Relaxed structures: I4/mcm Ta2Ni(211) on F-43m InSb(110)

3 cells of Ta2Ni(211) on 4 of InSb(110), with [01-1] along [1-1-2]; the film is strained by +3.1% and +1.6% in the plane and −1.7% along its normal. The learned potential PET-MAD placed the film on the substrate, for up to three pairs of terminations. DFT then relaxed up to 6 Å on each side of the interface, with the rest of the substrate held and the rest of the film rigid, and the same atoms of each slab alone.

The interface (40 In, 30 Ni, 40 Sb and 60 Ta atoms), relaxed in r2SCAN+rVV10:
170
Lattice="4.6157 6.5275 0 -13.847 6.5275 0 0 0 48" pbc="T T F"
Sb -9.231 5.098 7.406
Sb -4.616 5.098 7.406
Sb 0 5.098 7.406
Sb -9.231 11.625 7.406
In -6.927 3.734 8.223
In -2.311 3.734 8.223
In 2.305 3.734 8.223
In -6.927 10.262 8.223
In -9.225 6.472 9.907
In -4.609 6.472 9.907
In 0.006 6.472 9.907
In -9.225 13 9.907
Sb -2.302 1.583 10.001
Sb -11.533 8.11 10.001
Sb -6.917 8.11 10.001
Sb -2.302 8.11 10.001
In -6.923 3.264 12.275
In -2.308 3.264 12.275
In 2.308 3.264 12.275
Sb -9.231 4.896 12.275
Sb -4.616 4.896 12.275
Sb 0 4.896 12.275
In -6.924 9.791 12.275
Sb -9.231 11.423 12.275
In 0 0 14.583
Sb -2.308 1.632 14.583
In -9.231 6.527 14.583
In -4.616 6.527 14.583
In 0 6.527 14.583
Sb -11.539 8.159 14.583
Sb -6.924 8.159 14.583
Sb -2.308 8.159 14.583
In -6.923 3.264 16.891
In -2.308 3.264 16.891
In 2.308 3.264 16.891
Sb -9.231 4.896 16.891
Sb -4.616 4.896 16.891
Sb 0 4.896 16.891
In -6.924 9.791 16.891
Sb -9.231 11.423 16.891
In 0 0 19.199
Sb -2.308 1.632 19.199
In -9.231 6.527 19.199
In -4.616 6.527 19.199
In 0 6.527 19.199
Sb -11.539 8.159 19.199
Sb -6.924 8.159 19.199
Sb -2.308 8.159 19.199
In -6.923 3.264 21.507
In -2.308 3.264 21.507
In 2.308 3.264 21.507
Sb -9.231 4.896 21.507
Sb -4.616 4.896 21.507
Sb 0 4.896 21.507
In -6.924 9.791 21.507
Sb -9.231 11.423 21.507
In 0 0 23.815
Sb -2.308 1.632 23.815
In -9.231 6.527 23.815
In -4.616 6.527 23.815
In 0 6.527 23.815
Sb -11.539 8.159 23.815
Sb -6.924 8.159 23.815
Sb -2.308 8.159 23.815
In -6.907 3.465 26.04
Sb -9.409 4.849 26.041
Sb -0.118 4.906 26.037
In 2.243 3.383 26.053
Sb -9.149 11.316 26.059
In -2.36 3.138 26.184
Sb -4.509 4.987 26.19
In -6.956 9.504 26.312
In -10.004 6.54 28.193
Sb -2.213 1.269 28.482
In -0.131 6.332 28.455
In -8.846 12.482 28.551
Sb -7.246 7.633 28.698
In -3.353 5.369 28.796
Sb -2.349 9.472 28.805
Sb 1.558 3.076 28.859
Ni -7.335 5.234 30.017
Ni -11.716 7.327 29.99
Ni -2.607 3.082 30.171
Ta 2.771 5.194 30.498
Ta -1.872 7.318 30.572
Ta -9.699 8.946 30.638
Ta -6.452 9.631 30.576
Ta -0.341 1.453 30.71
Ta -0.529 4.429 30.736
Ta -5.067 3.731 30.82
Ta -5.196 6.679 30.795
Ta -9.749 5.887 30.968
Ta 0.887 7.377 31.109
Ta -3.822 9.546 31.209
Ta -8.322 11.689 31.228
Ni -2.979 5.163 31.336
Ni -7.659 7.346 31.297
Ni 1.682 2.952 31.365
Ni 1.255 5.116 32.462
Ni -3.388 7.277 32.516
Ni -7.998 9.445 32.506
Ta -2.536 2.946 32.729
Ta -7.174 5.114 32.661
Ta -11.756 7.303 32.709
Ta 3.465 6.585 32.975
Ta -1.174 8.75 32.988
Ta -1.195 5.789 33.141
Ta -10.442 10.168 33.137
Ta -5.801 10.892 33.075
Ta -5.854 7.961 33.152
Ta 0.167 2.892 33.436
Ta -4.484 5.052 33.446
Ta -9.066 7.266 33.473
Ni 0.967 7.254 33.642
Ni -3.656 9.41 33.706
Ni -8.273 11.586 33.709
Ni -4.034 2.834 34.838
Ni -8.634 5.019 34.847
Ni -13.262 7.197 34.829
Ta 1.374 5.036 35.05
Ta -3.237 7.193 35.061
Ta -7.855 9.381 35.081
Ta -1.866 4.289 35.384
Ta -6.481 6.465 35.384
Ta -11.097 8.641 35.384
Ta -1.897 1.351 35.487
Ta -6.512 3.527 35.487
Ta -11.128 5.702 35.487
Ta -0.526 7.152 35.804
Ta -5.142 9.328 35.804
Ta -9.757 11.504 35.804
Ni 0.249 2.806 36.007
Ni -4.367 4.982 36.007
Ni -8.982 7.158 36.007
Ni -0.12 4.951 37.175
Ni -4.735 7.127 37.175
Ni -9.351 9.303 37.175
Ta -3.921 2.779 37.414
Ta -8.537 4.955 37.414
Ta -13.152 7.131 37.414
Ta 2.069 6.413 37.733
Ta -2.547 8.589 37.733
Ta -7.162 10.764 37.733
Ta 1.987 3.453 37.795
Ta -2.629 5.629 37.795
Ta -7.245 7.805 37.795
Ta -1.209 2.705 38.158
Ta -5.825 4.881 38.158
Ta -10.441 7.057 38.158
Ni -0.439 7.116 38.358
Ni -5.055 9.292 38.358
Ni -9.67 11.467 38.358
Ta -0.077 4.908 39.65
Ta -4.693 7.084 39.65
Ta -9.308 9.259 39.65
Ni -0.74 0.491 39.664
Ni -5.356 2.667 39.664
Ni -9.971 4.843 39.664
Ta 1.342 2.047 39.968
Ta -3.274 4.223 39.968
Ta -7.89 6.399 39.968
Ta 1.399 7.752 40.005
Ta -3.217 9.927 40.005
Ta -7.832 12.103 40.005
Ta 2.599 4.833 40.264
Ta -2.016 7.008 40.264
Ta -6.632 9.184 40.264
Ni -1.171 2.783 40.622
Ni -5.786 4.959 40.622
Ni -10.402 7.135 40.622

The strained slab of I4/mcm Ta2Ni(211) alone (30 Ni and 60 Ta atoms), relaxed in r2SCAN+rVV10:
90
Lattice="4.6157 6.5275 0 -13.847 6.5275 0 0 0 24" pbc="T T F"
Ni -2.598 3.015 6.795
Ni -7.213 5.191 6.795
Ni -11.829 7.367 6.795
Ta 2.834 5.306 7.161
Ta -1.782 7.482 7.161
Ta -6.398 9.658 7.161
Ta -0.498 1.513 7.376
Ta -5.113 3.689 7.376
Ta -0.574 4.51 7.392
Ta -9.729 5.865 7.376
Ta -5.19 6.686 7.392
Ta -9.806 8.862 7.392
Ni 1.578 3.061 7.732
Ni -3.038 5.237 7.732
Ni -7.653 7.413 7.732
Ta 0.882 7.377 7.72
Ta -3.734 9.553 7.72
Ta -8.35 11.729 7.72
Ni 1.244 5.164 9.048
Ni -3.372 7.34 9.048
Ni -7.988 9.515 9.048
Ta -2.562 3.006 9.255
Ta -7.178 5.182 9.255
Ta -11.793 7.358 9.255
Ta 3.453 6.633 9.611
Ta -1.163 8.809 9.611
Ta -5.778 10.985 9.611
Ta -1.242 5.841 9.71
Ta -5.857 8.017 9.71
Ta -10.473 10.193 9.71
Ta 0.155 2.946 10.011
Ta -4.461 5.122 10.011
Ta -9.077 7.298 10.011
Ni 0.954 7.303 10.248
Ni -3.661 9.479 10.248
Ni -8.277 11.655 10.248
Ni -4.036 2.902 11.409
Ni -8.652 5.078 11.409
Ni -13.268 7.254 11.409
Ta 1.353 5.094 11.624
Ta -3.263 7.27 11.624
Ta -7.879 9.446 11.624
Ta -1.882 4.355 11.95
Ta -6.498 6.53 11.95
Ta -11.113 8.706 11.95
Ta -1.913 1.416 12.053
Ta -6.528 3.592 12.053
Ta -11.144 5.768 12.053
Ta -0.542 7.218 12.37
Ta -5.158 9.394 12.37
Ta -9.774 11.569 12.37
Ni 0.233 2.871 12.573
Ni -4.383 5.047 12.573
Ni -8.999 7.223 12.573
Ni -0.136 5.017 13.741
Ni -4.751 7.192 13.741
Ni -9.367 9.368 13.741
Ta -3.937 2.845 13.98
Ta -8.553 5.021 13.98
Ta -13.169 7.196 13.98
Ta 2.053 6.478 14.299
Ta -2.563 8.654 14.299
Ta -7.178 10.83 14.299
Ta 1.97 3.518 14.361
Ta -2.645 5.694 14.361
Ta -7.261 7.87 14.361
Ta -1.226 2.771 14.724
Ta -5.841 4.947 14.724
Ta -10.457 7.122 14.724
Ni -0.455 7.181 14.924
Ni -5.071 9.357 14.924
Ni -9.686 11.533 14.924
Ni -0.756 0.557 16.23
Ni -5.372 2.733 16.23
Ni -9.987 4.908 16.23
Ta -0.093 4.973 16.216
Ta -4.709 7.149 16.216
Ta -9.324 9.325 16.216
Ta 1.325 2.113 16.534
Ta -3.29 4.288 16.534
Ta -7.906 6.464 16.534
Ta 1.383 7.817 16.571
Ta -3.233 9.993 16.571
Ta -7.848 12.169 16.571
Ta 2.583 4.898 16.83
Ta -2.032 7.074 16.83
Ta -6.648 9.25 16.83
Ni -1.187 2.849 17.188
Ni -5.803 5.025 17.188
Ni -10.418 7.2 17.188

The interface (40 In, 30 Ni, 40 Sb and 60 Ta atoms), relaxed in r2SCAN+rVV10:
170
Lattice="4.6157 6.5275 0 -13.847 6.5275 0 0 0 46.08" pbc="T T F"
Sb -9.231 5.098 6.697
Sb -4.616 5.098 6.697
Sb 0 5.098 6.697
Sb -9.231 11.625 6.697
In -6.927 3.734 7.514
In -2.311 3.734 7.514
In 2.305 3.734 7.514
In -6.927 10.262 7.514
In -9.225 6.472 9.198
In -4.609 6.472 9.198
In 0.006 6.472 9.198
In -9.225 13 9.198
Sb -2.302 1.583 9.292
Sb -11.533 8.11 9.292
Sb -6.917 8.11 9.292
Sb -2.302 8.11 9.292
In -6.923 3.264 11.566
In -2.308 3.264 11.566
In 2.308 3.264 11.566
Sb -9.231 4.896 11.566
Sb -4.616 4.896 11.566
Sb 0 4.896 11.566
In -6.924 9.791 11.566
Sb -9.231 11.423 11.566
In 0 0 13.874
Sb -2.308 1.632 13.874
In -9.231 6.527 13.874
In -4.616 6.527 13.874
In 0 6.527 13.874
Sb -11.539 8.159 13.874
Sb -6.924 8.159 13.874
Sb -2.308 8.159 13.874
In -6.923 3.264 16.182
In -2.308 3.264 16.182
In 2.308 3.264 16.182
Sb -9.231 4.896 16.182
Sb -4.616 4.896 16.182
Sb 0 4.896 16.182
In -6.924 9.791 16.182
Sb -9.231 11.423 16.182
In 0 0 18.49
Sb -2.308 1.632 18.49
In -9.231 6.527 18.49
In -4.616 6.527 18.49
In 0 6.527 18.49
Sb -11.539 8.159 18.49
Sb -6.924 8.159 18.49
Sb -2.308 8.159 18.49
In -6.923 3.264 20.798
In -2.308 3.264 20.798
In 2.308 3.264 20.798
Sb -9.231 4.896 20.798
Sb -4.616 4.896 20.798
Sb 0 4.896 20.798
In -6.924 9.791 20.798
Sb -9.231 11.423 20.798
In 0 0 23.106
Sb -2.308 1.632 23.106
In -9.231 6.527 23.106
In -4.616 6.527 23.106
In 0 6.527 23.106
Sb -11.539 8.159 23.106
Sb -6.924 8.159 23.106
Sb -2.308 8.159 23.106
Sb -8.897 4.632 25.049
In -6.856 10.098 25.026
In 2.173 3.526 25.228
Sb -9.212 11.562 25.405
In -2.284 3.202 25.59
In -1.71 9.404 25.56
Sb -4.497 5.112 25.682
Sb -0.12 5.092 25.927
In -9.856 6.039 27.278
In -6.423 6.654 27.544
In -1.882 7.139 27.477
Sb -10.901 9.165 27.844
In -12.831 6.069 27.855
Sb -6.661 9.531 27.854
Sb -2.845 1.492 27.969
Ni 0.603 3.847 28.08
Ni -4.033 5.885 28.126
Sb -7.526 3.618 28.185
Ni -8.644 8.071 28.257
Ni -3.61 3.714 29.235
Ni 0.992 1.661 29.293
Ni -8.181 5.857 29.309
Ta 0.238 5.919 29.496
Ta -4.387 8.068 29.614
Ta -8.994 10.274 29.734
Ta -1.098 3.129 29.896
Ta 3.507 6.675 29.946
Ta -5.67 5.194 30.029
Ta -10.341 7.351 30.028
Ta -1.044 8.8 29.975
Ta -5.656 10.999 29.971
Ta -2.495 5.945 30.223
Ta 2.06 3.83 30.33
Ta -7.111 8.051 30.372
Ni -3.236 1.611 30.503
Ni -12.496 5.977 30.46
Ni -7.882 3.79 30.618
Ni 1.714 6.018 31.647
Ni -2.857 8.168 31.652
Ni -7.472 10.36 31.669
Ta -3.651 3.857 31.849
Ta 0.907 1.672 31.886
Ta -8.306 5.996 31.918
Ta -0.453 4.555 32.155
Ta -5.027 6.72 32.197
Ta -9.677 8.898 32.196
Ta -0.384 7.485 32.317
Ta -5.02 9.627 32.345
Ta -9.648 11.856 32.309
Ta -1.782 1.714 32.615
Ta -6.353 3.878 32.648
Ta -11.03 6.068 32.62
Ni 2.035 3.877 32.848
Ni -2.556 6.045 32.827
Ni -7.192 8.221 32.86
Ni -2.194 3.925 34.019
Ni -6.809 6.101 34.019
Ni -11.425 8.277 34.019
Ta 1.634 6.102 34.238
Ta -2.981 8.278 34.238
Ta -7.597 10.454 34.238
Ta -4.349 2.475 34.559
Ta -8.964 4.65 34.559
Ta -13.58 6.826 34.559
Ta 0.298 3.237 34.662
Ta -4.318 5.413 34.662
Ta -8.934 7.589 34.662
Ta -1.074 6.114 34.951
Ta -5.689 8.29 34.951
Ta -10.305 10.466 34.951
Ni -1.836 1.782 35.196
Ni -6.452 3.958 35.196
Ni -11.067 6.134 35.196
Ni 3.138 6.159 36.341
Ni -1.477 8.335 36.341
Ni -6.093 10.51 36.341
Ta -2.293 3.974 36.578
Ta -6.909 6.15 36.578
Ta -11.524 8.326 36.578
Ta 0.958 4.707 36.894
Ta -3.657 6.882 36.894
Ta -8.273 9.058 36.894
Ta 1.029 7.659 36.962
Ta -3.586 9.835 36.962
Ta -8.202 12.011 36.962
Ta -0.374 1.838 37.417
Ta -4.99 4.014 37.417
Ta -9.606 6.19 37.417
Ni -1.168 6.19 37.504
Ni -5.784 8.366 37.504
Ni -10.399 10.541 37.504
Ni -0.85 4.104 38.784
Ta 3.058 6.207 38.815
Ni -5.466 6.279 38.784
Ta -1.557 8.383 38.815
Ni -10.082 8.455 38.784
Ta -6.173 10.559 38.815
Ta -2.859 2.497 39.082
Ta 1.592 3.35 39.13
Ta -7.475 4.673 39.082
Ta -3.024 5.526 39.13
Ta -12.091 6.849 39.082
Ta -7.64 7.702 39.13
Ta 0.401 6.295 39.418
Ta -4.214 8.47 39.418
Ta -8.83 10.646 39.418

The strained slab of I4/mcm Ta2Ni(211) alone (30 Ni and 60 Ta atoms), relaxed in r2SCAN+rVV10:
90
Lattice="4.6157 6.5275 0 -13.847 6.5275 0 0 0 24" pbc="T T F"
Ni 0.637 3.793 6.442
Ni -3.978 5.969 6.442
Ni -8.594 8.145 6.442
Ni 0.99 1.57 7.426
Ni -3.625 3.746 7.426
Ni -8.241 5.922 7.426
Ta 0.186 5.868 7.826
Ta -4.429 8.044 7.826
Ta -9.045 10.22 7.826
Ta -1.121 3.08 8.065
Ta -5.737 5.256 8.065
Ta 3.572 6.644 8.059
Ta -10.352 7.432 8.065
Ta -1.044 8.82 8.059
Ta -5.659 10.995 8.059
Ni -3.198 1.546 8.415
Ni -7.814 3.722 8.415
Ta 2.109 3.749 8.386
Ni -12.429 5.897 8.415
Ta -2.506 5.924 8.386
Ta -7.122 8.1 8.386
Ni 1.752 5.97 9.726
Ni -2.864 8.146 9.726
Ni -7.48 10.322 9.726
Ta 0.944 1.599 9.959
Ta -3.672 3.775 9.959
Ta -8.287 5.951 9.959
Ta -0.451 4.508 10.293
Ta -5.067 6.684 10.293
Ta -9.682 8.859 10.293
Ta -0.378 7.474 10.38
Ta -4.994 9.65 10.38
Ta -9.609 11.826 10.38
Ta -1.773 1.651 10.702
Ta -6.389 3.827 10.702
Ta -11.004 6.003 10.702
Ni 2.037 3.837 10.931
Ni -2.578 6.012 10.931
Ni -7.194 8.188 10.931
Ni -2.196 3.876 12.093
Ni -6.812 6.052 12.093
Ni -11.428 8.228 12.093
Ta 1.632 6.053 12.312
Ta -2.984 8.229 12.312
Ta -7.599 10.404 12.312
Ta -4.351 2.425 12.633
Ta -8.967 4.601 12.633
Ta -13.583 6.777 12.633
Ta 0.295 3.188 12.736
Ta -4.321 5.364 12.736
Ta -8.936 7.54 12.736
Ta -1.077 6.065 13.025
Ta -5.692 8.241 13.025
Ta -10.308 10.417 13.025
Ni -1.839 1.733 13.27
Ni -6.454 3.909 13.27
Ni -11.07 6.085 13.27
Ni 3.136 6.109 14.415
Ni -1.48 8.285 14.415
Ni -6.096 10.461 14.415
Ta -2.296 3.925 14.652
Ta -6.911 6.101 14.652
Ta -11.527 8.277 14.652
Ta 0.956 4.657 14.968
Ta -3.66 6.833 14.968
Ta 1.027 7.61 15.036
Ta -8.275 9.009 14.968
Ta -3.589 9.786 15.036
Ta -8.205 11.961 15.036
Ta -0.377 1.789 15.491
Ta -4.993 3.965 15.491
Ta -9.608 6.141 15.491
Ni -1.171 6.141 15.578
Ni -5.786 8.316 15.578
Ni -10.402 10.492 15.578
Ni -0.853 4.054 16.858
Ni -5.469 6.23 16.858
Ta 3.056 6.158 16.889
Ta -1.56 8.334 16.889
Ni -10.084 8.406 16.858
Ta -6.176 10.509 16.889
Ta -2.862 2.448 17.156
Ta 1.589 3.301 17.204
Ta -7.478 4.624 17.156
Ta -3.027 5.477 17.204
Ta -12.093 6.8 17.156
Ta -7.642 7.653 17.204
Ta 0.399 6.245 17.492
Ta -4.217 8.421 17.492
Ta -8.832 10.597 17.492

The interface (40 In, 30 Ni, 40 Sb and 60 Ta atoms), relaxed in r2SCAN+rVV10:
170
Lattice="4.6157 6.5275 0 -13.847 6.5275 0 0 0 48" pbc="T T F"
Sb -9.231 5.098 7.124
Sb -4.616 5.098 7.124
Sb 0 5.098 7.124
Sb -9.231 11.625 7.124
In -6.927 3.734 7.941
In -2.311 3.734 7.941
In 2.305 3.734 7.941
In -6.927 10.262 7.941
In -9.225 6.472 9.625
In -4.609 6.472 9.625
In 0.006 6.472 9.625
In -9.225 13 9.625
Sb -2.302 1.583 9.719
Sb -11.533 8.11 9.719
Sb -6.917 8.11 9.719
Sb -2.302 8.11 9.719
In -6.923 3.264 11.993
In -2.308 3.264 11.993
In 2.308 3.264 11.993
Sb -9.231 4.896 11.993
Sb -4.616 4.896 11.993
Sb 0 4.896 11.993
In -6.924 9.791 11.993
Sb -9.231 11.423 11.993
In 0 0 14.301
Sb -2.308 1.632 14.301
In -9.231 6.527 14.301
In -4.616 6.527 14.301
In 0 6.527 14.301
Sb -11.539 8.159 14.301
Sb -6.924 8.159 14.301
Sb -2.308 8.159 14.301
In -6.923 3.264 16.609
In -2.308 3.264 16.609
In 2.308 3.264 16.609
Sb -9.231 4.896 16.609
Sb -4.616 4.896 16.609
Sb 0 4.896 16.609
In -6.924 9.791 16.609
Sb -9.231 11.423 16.609
In 0 0 18.917
Sb -2.308 1.632 18.917
In -9.231 6.527 18.917
In -4.616 6.527 18.917
In 0 6.527 18.917
Sb -11.539 8.159 18.917
Sb -6.924 8.159 18.917
Sb -2.308 8.159 18.917
In -6.923 3.264 21.224
In -2.308 3.264 21.224
In 2.308 3.264 21.224
Sb -9.231 4.896 21.224
Sb -4.616 4.896 21.224
Sb 0 4.896 21.224
In -6.924 9.791 21.224
Sb -9.231 11.423 21.224
In 0 0 23.532
Sb -2.308 1.632 23.532
In -9.231 6.527 23.532
In -4.616 6.527 23.532
In 0 6.527 23.532
Sb -11.539 8.159 23.532
Sb -6.924 8.159 23.532
Sb -2.308 8.159 23.532
In -6.633 10.064 25.487
Sb -9.2 11.166 25.473
In 2.159 3.272 25.811
Sb -4.64 4.852 25.88
Sb -8.978 5.051 25.915
In -2.268 9.643 25.898
In -2.239 3.21 26.032
Sb 0.03 5.088 26.279
In 1.709 7.481 27.666
In -9.62 12.328 27.879
Sb -2.182 7.567 27.998
In -5.573 6.235 28.149
Sb -6.56 9.148 28.118
Sb -10.489 8.409 28.164
In -9.507 5.693 28.693
Sb -0.421 2.057 29.077
Ta 0.21 6.156 29.697
Ta -4.269 8.434 29.877
Ta -8.852 10.424 29.86
Ta 1.823 3.489 30.015
Ta -2.99 5.571 30.075
Ta -12.081 6.791 30.106
Ta -7.596 7.55 30.127
Ta -3.129 2.691 30.178
Ta -7.204 4.59 30.188
Ta 2.983 6.148 30.42
Ni -0.872 4.045 30.569
Ta -1.502 8.329 30.61
Ta -6.237 10.495 30.597
Ni -5.365 6.228 30.694
Ni -10.032 8.308 30.7
Ni -1.165 6.106 31.803
Ni -10.391 10.491 31.826
Ni -5.798 8.286 31.852
Ta -0.375 1.738 31.979
Ta -4.955 3.94 32.001
Ta -9.607 6.11 31.968
Ta 1.057 7.585 32.251
Ta -3.582 9.772 32.344
Ta -8.217 11.952 32.311
Ta 0.957 4.63 32.405
Ta -3.626 6.829 32.498
Ta -8.265 8.984 32.469
Ta -2.25 3.893 32.744
Ta -11.518 8.267 32.746
Ta -6.899 6.043 32.782
Ni 3.14 6.069 32.975
Ni -1.449 8.242 33.043
Ni -6.083 10.42 33.049
Ni -1.847 1.666 34.137
Ni -11.077 6.037 34.128
Ni -6.443 3.837 34.168
Ta -1.042 6.017 34.39
Ta -5.663 8.188 34.395
Ta -10.292 10.379 34.38
Ta 0.306 3.104 34.65
Ta -4.307 5.278 34.682
Ta -8.94 7.466 34.677
Ta -4.293 2.357 34.793
Ta -8.938 4.555 34.811
Ta -13.556 6.723 34.787
Ta 1.661 5.986 35.119
Ta -2.955 8.162 35.119
Ta -7.571 10.338 35.119
Ni -2.167 3.809 35.336
Ni -6.783 5.985 35.336
Ni -11.399 8.161 35.336
Ni 2.074 3.788 36.484
Ni -2.541 5.964 36.484
Ni -7.157 8.14 36.484
Ta -1.744 1.609 36.731
Ta -6.36 3.785 36.731
Ta -10.976 5.961 36.731
Ta -0.349 7.418 37.04
Ta -4.965 9.594 37.04
Ta -9.58 11.77 37.04
Ta -0.436 4.456 37.108
Ta -5.052 6.632 37.108
Ta -9.667 8.808 37.108
Ta 0.966 1.545 37.458
Ta -3.65 3.721 37.458
Ta -8.266 5.897 37.458
Ni 1.765 5.939 37.683
Ni -2.851 8.115 37.683
Ni -7.466 10.291 37.683
Ni -3.181 1.51 38.982
Ni -7.797 3.686 38.982
Ta 2.162 3.711 38.979
Ni -12.413 5.862 38.982
Ta -2.453 5.887 38.979
Ta -7.069 8.063 38.979
Ta -1.126 3.079 39.331
Ta -5.742 5.255 39.331
Ta 3.586 6.602 39.324
Ta -10.358 7.431 39.331
Ta -1.029 8.777 39.324
Ta -5.645 10.953 39.324
Ta 0.224 5.833 39.585
Ta -4.391 8.009 39.585
Ta -9.007 10.185 39.585
Ni 0.998 1.564 39.99
Ni -3.618 3.74 39.99
Ni -8.234 5.916 39.99
Ni 0.645 3.779 40.92
Ni -3.971 5.955 40.92
Ni -8.587 8.131 40.92

The strained slab of I4/mcm Ta2Ni(211) alone (30 Ni and 60 Ta atoms), relaxed in r2SCAN+rVV10:
90
Lattice="4.6157 6.5275 0 -13.847 6.5275 0 0 0 24" pbc="T T F"
Ta 0.427 6.321 6.49
Ta -4.189 8.497 6.491
Ta -8.804 10.673 6.49
Ta -2.734 2.455 6.788
Ta 1.621 3.292 6.779
Ta -7.349 4.63 6.788
Ta -2.994 5.467 6.779
Ta -11.965 6.807 6.788
Ta -7.61 7.643 6.779
Ni -0.786 4.073 7.12
Ni -5.402 6.249 7.12
Ta 3.057 6.221 7.066
Ni -10.017 8.425 7.12
Ta -1.558 8.397 7.066
Ta -6.174 10.573 7.066
Ni -1.184 6.163 8.35
Ni -5.799 8.339 8.35
Ni -10.415 10.514 8.35
Ta -0.356 1.801 8.491
Ta -4.971 3.977 8.492
Ta -9.587 6.152 8.492
Ta 1.053 7.61 8.929
Ta -3.563 9.786 8.929
Ta -8.179 11.962 8.929
Ta 0.958 4.665 9.044
Ta -3.657 6.841 9.044
Ta -8.273 9.017 9.044
Ta -2.268 3.928 9.337
Ta -6.883 6.104 9.337
Ta -11.499 8.279 9.337
Ni 3.171 6.101 9.576
Ni -1.445 8.277 9.576
Ni -6.061 10.453 9.576
Ni -1.824 1.698 10.72
Ni -6.44 3.874 10.72
Ni -11.056 6.05 10.72
Ta -1.045 6.054 10.944
Ta -5.66 8.23 10.944
Ta -10.276 10.406 10.944
Ta 0.304 3.122 11.24
Ta -4.311 5.298 11.24
Ta -8.927 7.474 11.24
Ta -4.315 2.396 11.382
Ta -8.93 4.572 11.382
Ta -13.546 6.748 11.382
Ta 1.668 6.013 11.688
Ta -2.948 8.188 11.688
Ta -7.564 10.364 11.688
Ni -2.16 3.836 11.905
Ni -6.776 6.012 11.905
Ni -11.392 8.188 11.905
Ni 2.081 3.815 13.053
Ni -2.535 5.991 13.053
Ni -7.15 8.167 13.053
Ta -1.737 1.635 13.3
Ta -6.353 3.811 13.3
Ta -10.969 5.987 13.3
Ta -0.342 7.445 13.609
Ta -4.958 9.621 13.609
Ta -9.573 11.796 13.609
Ta -0.429 4.483 13.677
Ta -5.045 6.659 13.677
Ta -9.661 8.835 13.677
Ta 0.973 1.571 14.027
Ta -3.643 3.747 14.027
Ta -8.259 5.923 14.027
Ni 1.772 5.966 14.252
Ni -2.844 8.142 14.252
Ni -7.46 10.317 14.252
Ta 2.169 3.738 15.547
Ta -2.446 5.913 15.547
Ta -7.062 8.089 15.547
Ni -3.175 1.536 15.551
Ni -7.79 3.712 15.551
Ni -12.406 5.888 15.551
Ta -1.12 3.106 15.899
Ta -5.735 5.281 15.899
Ta 3.593 6.628 15.893
Ta -10.351 7.457 15.899
Ta -1.022 8.804 15.893
Ta -5.638 10.98 15.893
Ta 0.231 5.86 16.154
Ta -4.385 8.036 16.154
Ta -9 10.211 16.154
Ni 1.005 1.591 16.558
Ni -3.611 3.767 16.558
Ni -8.227 5.943 16.558
Ni 0.652 3.806 17.489
Ni -3.964 5.982 17.489
Ni -8.58 8.158 17.489
